Relaxed surfaces of GaAlO3 (R32)

Miller indices refer to the conventional cell with roughly a = 4.9 Å, c = 13.4 Å. A slab's termination, or an adsorbate's site, needn't be the most stable one. Unless it was free, the lattice is the bulk crystal's, which may come from another functional.

A (11-20) slab (10 Al, 10 Ga and 30 O atoms), relaxed in r2SCAN with the first 16 atoms held:
50
Lattice="5.2268 0 0 0.6781 7.1158 0 0 0 25.5887" pbc="T T F"
O 4.507 1.126 11.181
O 1.398 5.99 11.181
O 2.952 3.558 11.305
O 0.339 3.558 11.846
O 1.944 1.048 12.13
O 3.961 6.068 12.13
Al 3.759 0.732 12.848
Ga 1.791 2.815 12.848
Ga 4.114 4.3 12.848
Al 2.146 6.383 12.848
O 3.672 2.432 13.619
O 2.233 4.684 13.619
O 0 0 13.743
O 2.613 0 14.284
O 1.009 2.51 14.568
O 4.896 4.606 14.568
O 0.339 3.558 6.901
O 2.017 1.043 7.296
O 3.888 6.073 7.296
Ga 1.59 2.741 7.903
Ga 4.315 4.375 7.903
Al 3.641 0.685 8.072
Al 2.264 6.431 8.072
O 3.691 2.447 8.669
O 2.214 4.669 8.669
O 0 0 8.775
O 2.613 0 9.521
O 0.996 2.505 9.708
O 4.909 4.611 9.708
Ga 1.138 0.771 10.449
Al 4.403 2.841 10.366
Al 1.502 4.275 10.366
Ga 4.767 6.345 10.449
Ga 1.18 0.742 15.32
Al 4.427 2.821 15.254
Al 1.478 4.295 15.254
Ga 4.724 6.374 15.32
O 4.529 1.134 16.007
O 1.375 5.982 16.007
O 2.952 3.558 16.089
O 0.339 3.558 16.795
O 1.962 1.02 17.103
O 3.942 6.096 17.103
Al 3.946 0.795 17.716
Ga 1.896 2.859 17.691
Ga 4.009 4.257 17.691
Al 1.959 6.321 17.716
O 3.619 2.445 18.416
O 2.286 4.671 18.416
O 0 0 18.562

A (11-23) slab (10 Al, 10 Ga and 30 O atoms), relaxed in r2SCAN with the first 18 atoms held:
50
Lattice="5.2268 0 0 2.2743 8.1334 0 0 0 24.3451" pbc="T T F"
O 2.233 3.834 10.186
Ga 4.114 4.696 10.179
O 2.952 6.408 10.186
O 1.398 1.071 10.294
Ga 4.743 1.597 10.976
Al 6.711 6.893 11.236
O 4.896 7.4 11.834
O 3.292 2.173 12.082
Al 2.146 3.785 12.052
O 3.961 4.568 12.082
O 5.185 0.086 12.319
Ga 1.84 0.947 12.311
O 5.905 2.66 12.319
O 6.625 5.455 12.427
Ga 4.743 5.981 13.109
Al 4.437 3.144 13.369
O 2.622 3.652 13.967
Al 5.098 0.036 14.185
O 7.044 6.711 7.567
Al 3.494 6.426 7.671
O 5.461 1.471 7.756
O 6.156 3.803 7.78
O 3.042 2.013 7.949
Al 4.493 3.054 7.962
O 3.669 4.755 8.032
Ga 4.045 0.33 8.089
O 4.58 7.597 8.15
Al 1.526 2.316 8.841
Ga 1.573 5.134 8.827
O 4.86 3.024 9.761
O 3.961 0.167 9.991
O 5.539 5.906 9.977
Al 4.438 7.565 10.014
O 1.687 0.846 14.257
O 3.283 6.562 14.275
O 5.193 4.484 14.407
Ga 1.821 5.31 14.366
O 5.926 7.061 14.438
O 4.418 1.693 14.495
Ga 2.36 2.409 15.515
Al 4.569 7.69 15.512
Al 5.11 4.393 16.245
O 1.553 5.198 16.295
O 2.679 8.075 16.259
Ga 4.666 1.659 16.422
O 0.868 2.815 16.531
O 3.003 0.818 16.554
O 3.688 3.362 16.572
O 4.458 6.108 16.724
Ga 2.702 6.366 16.852

A (22-43) slab (18 Al, 18 Ga and 54 O atoms), relaxed in r2SCAN with the first 36 atoms held:
90
Lattice="8.4454 0 0 1.4076 9.139 0 0 0 24.5792" pbc="T T F"
O 1.479 4.039 10.441
O 4.152 4.039 10.441
O 5.63 1.739 10.494
Ga 5.63 7.16 10.505
O 7.038 4.006 10.56
Al 8.445 7.677 10.648
O 2.651 1.663 10.768
O 8.609 1.663 10.768
Al 1.408 0.161 11.097
Ga 4.223 0.678 11.24
O 4.294 8.283 11.616
O 6.967 8.283 11.616
Ga 7.038 2.265 11.68
O 8.445 5.983 11.669
O 1.408 8.25 11.735
Al 1.408 2.782 11.823
O 2.979 5.908 11.943
O 5.466 5.908 11.943
Al 4.223 4.406 12.272
Ga 7.038 4.922 12.415
O 1.408 1.089 12.844
O 5.701 3.388 12.791
O 8.374 3.388 12.791
O 2.815 3.355 12.91
Ga 1.408 6.51 12.855
Al 4.223 7.027 12.998
O 4.387 1.013 13.118
O 6.874 1.013 13.118
Al 7.038 8.65 13.447
Ga 8.445 0.028 13.59
Ga 2.815 1.615 14.029
O 4.223 5.333 14.019
O 2.744 7.632 13.966
O 8.517 7.632 13.966
O 5.63 7.6 14.085
Al 5.63 2.132 14.172
O 8.293 7.078 6.847
O 2.895 7.338 7.315
O 5.316 7.253 7.26
Al 4.171 5.891 7.683
Ga 6.908 6.281 7.7
Al 1.289 3.996 7.823
O 5.628 4.836 7.934
O 2.843 4.699 8.014
Ga 1.181 7.462 7.97
O 1.555 2.336 8.129
O 8.275 4.701 8.206
O 6.999 2.121 8.339
O 4.577 2.288 8.34
Al 4.151 8.225 8.373
Al 5.698 0.895 8.869
Ga 8.551 1.328 8.922
Al 5.872 3.466 9.094
O 8.551 8.849 9.139
Ga 3.114 2.739 9.314
O 5.624 8.932 9.318
O 2.787 9.057 9.254
O 4.151 6.642 9.421
O 1.248 6.513 9.619
O 7.178 6.579 9.618
Al 8.398 5.095 9.985
Ga 2.804 5.492 10.131
O 1.24 5.267 14.346
O 7.185 5.228 14.355
Al 8.425 3.799 14.573
Ga 2.852 4.242 14.7
O 4.173 2.722 15.099
O 1.472 2.798 15.108
O 5.626 0.421 15.231
O 7.087 2.691 15.187
Al 8.236 6.462 15.358
O 0.131 0.247 15.518
O 2.587 0.429 15.605
Ga 5.437 5.791 15.609
Al 2.75 7.985 15.725
Ga 5.585 8.413 15.834
O 6.819 7.016 16.299
O 4.209 7.162 16.347
Ga 7.079 1.034 16.353
O 1.331 7.014 16.452
Al 1.6 1.79 16.627
O 3.129 4.575 16.567
O 8.42 4.717 16.567
O 5.561 4.43 16.89
Al 4.314 3.004 16.95
Ga 1.628 5.331 16.991
Ga 7.108 3.421 17.094
O 5.824 2.009 17.442
O 8.434 2.011 17.403
O 2.924 2.209 17.634

A (10-11) slab (6 Al, 6 Ga and 18 O atoms), relaxed in r2SCAN with the first 10 atoms held:
30
Lattice="4.876 0 0 -2.438 4.6234 0 0 0 25.5603" pbc="T T F"
O 0.772 0.407 10.992
Al 0 4.25 11.317
O 1.436 2.954 11.73
Al 0 1.659 12.144
O 3.21 0.879 12.469
O -0.718 3.333 12.915
Ga 2.438 2.599 13.322
O 0.895 1.286 13.742
Ga 0 4.596 14.161
O 1.72 3.861 14.568
O 1.006 3.611 6.902
O 3.619 1.633 7.587
Al 2.453 2.984 7.551
Al 2.702 0.1 8.001
O -1.502 4.378 8.251
O 1.676 2.181 9
Ga -0.017 1.403 9.115
O 3.412 0.035 9.708
Ga 2.442 3.368 10.239
O -0.708 2.613 10.5
O 3.221 1.658 15.035
Al 0.016 0.891 15.263
O -1.071 4.22 15.754
Al 2.433 2.903 16.253
O 0.855 2.024 16.407
O 1.564 4.476 17.122
Ga -0.266 4.235 17.494
O -1.287 2.641 17.797
Ga -0.013 1.334 17.986
O 1.457 0.695 18.766

A (10-10) slab (16 Al, 16 Ga and 48 O atoms), relaxed in r2SCAN:
80
Lattice="4.876 0 0 0 13.2118 0 0 0 24.1207" pbc="T T F"
O 0.669 10.923 6.496
O 1.419 6.643 6.709
O 3.738 4.258 6.924
O 3.386 0.029 6.973
O 1.765 2.3 7.22
Ga 0.025 5.692 7.233
Ga 0.107 2.936 7.328
O 3.185 8.881 7.315
Al 4.753 12.289 7.261
Al 4.758 9.661 7.354
Ga 2.323 7.328 8.151
Al 2.498 0.801 8.263
Al 2.51 3.513 8.48
O 0.9 4.435 8.481
O 4.082 11.004 8.496
O 0.873 13.147 8.526
O 3.885 2.166 8.566
O 4.043 6.597 8.644
O 0.889 8.824 8.568
Ga 2.478 10.004 8.724
O 1.724 2.195 9.748
O 3.266 4.398 9.945
Al 0.028 5.26 9.942
O 1.415 6.636 9.852
O 3.397 13.205 9.934
Ga 0.046 1.326 9.953
Al 4.861 7.963 10.009
O 3.249 8.826 10.027
Ga 0.007 11.831 10.021
O 1.713 11 10.127
O 4.184 6.593 11.202
Ga 2.462 3.014 11.291
O 0.94 4.423 11.294
Ga 2.44 5.816 11.28
Al 2.482 12.378 11.338
O 0.812 13.2 11.286
O 3.887 11.024 11.423
O 4.181 2.203 11.498
O 0.792 8.796 11.493
Al 2.46 9.638 11.457
O 3.23 4.416 12.627
O 1.743 11.009 12.622
O 1.449 2.188 12.698
Al 0.022 3.574 12.664
O 3.25 0.012 12.835
Al 0.044 0.834 12.783
Ga 0.002 7.396 12.841
O 3.378 8.789 12.826
Ga 0.024 10.197 12.829
O 1.746 6.619 12.919
O 4.151 2.211 13.994
Ga 2.445 1.381 14.1
O 0.811 4.386 14.094
Al 2.423 5.249 14.112
O 0.959 0.007 14.187
Al 2.466 7.951 14.179
O 0.829 8.814 14.176
Ga 2.484 11.886 14.168
O 3.853 6.575 14.269
O 4.162 11.017 14.373
Ga 0.041 3.208 15.397
O 1.605 6.614 15.477
O 3.311 0.065 15.595
O 1.644 2.207 15.624
O 3.327 4.388 15.553
O 3.338 8.776 15.64
Al 0.073 9.699 15.641
O 1.447 11.045 15.554
Al 0.06 12.411 15.858
Ga 4.761 5.884 15.97
Al 2.32 3.551 16.766
O 0.747 4.331 16.806
Ga 2.545 10.276 16.793
Al 2.315 0.923 16.86
Ga 2.463 7.52 16.888
O 4.203 10.912 16.901
O 0.948 13.183 17.147
O 1.3 8.954 17.197
O 3.857 6.569 17.412
O 3.107 2.288 17.625
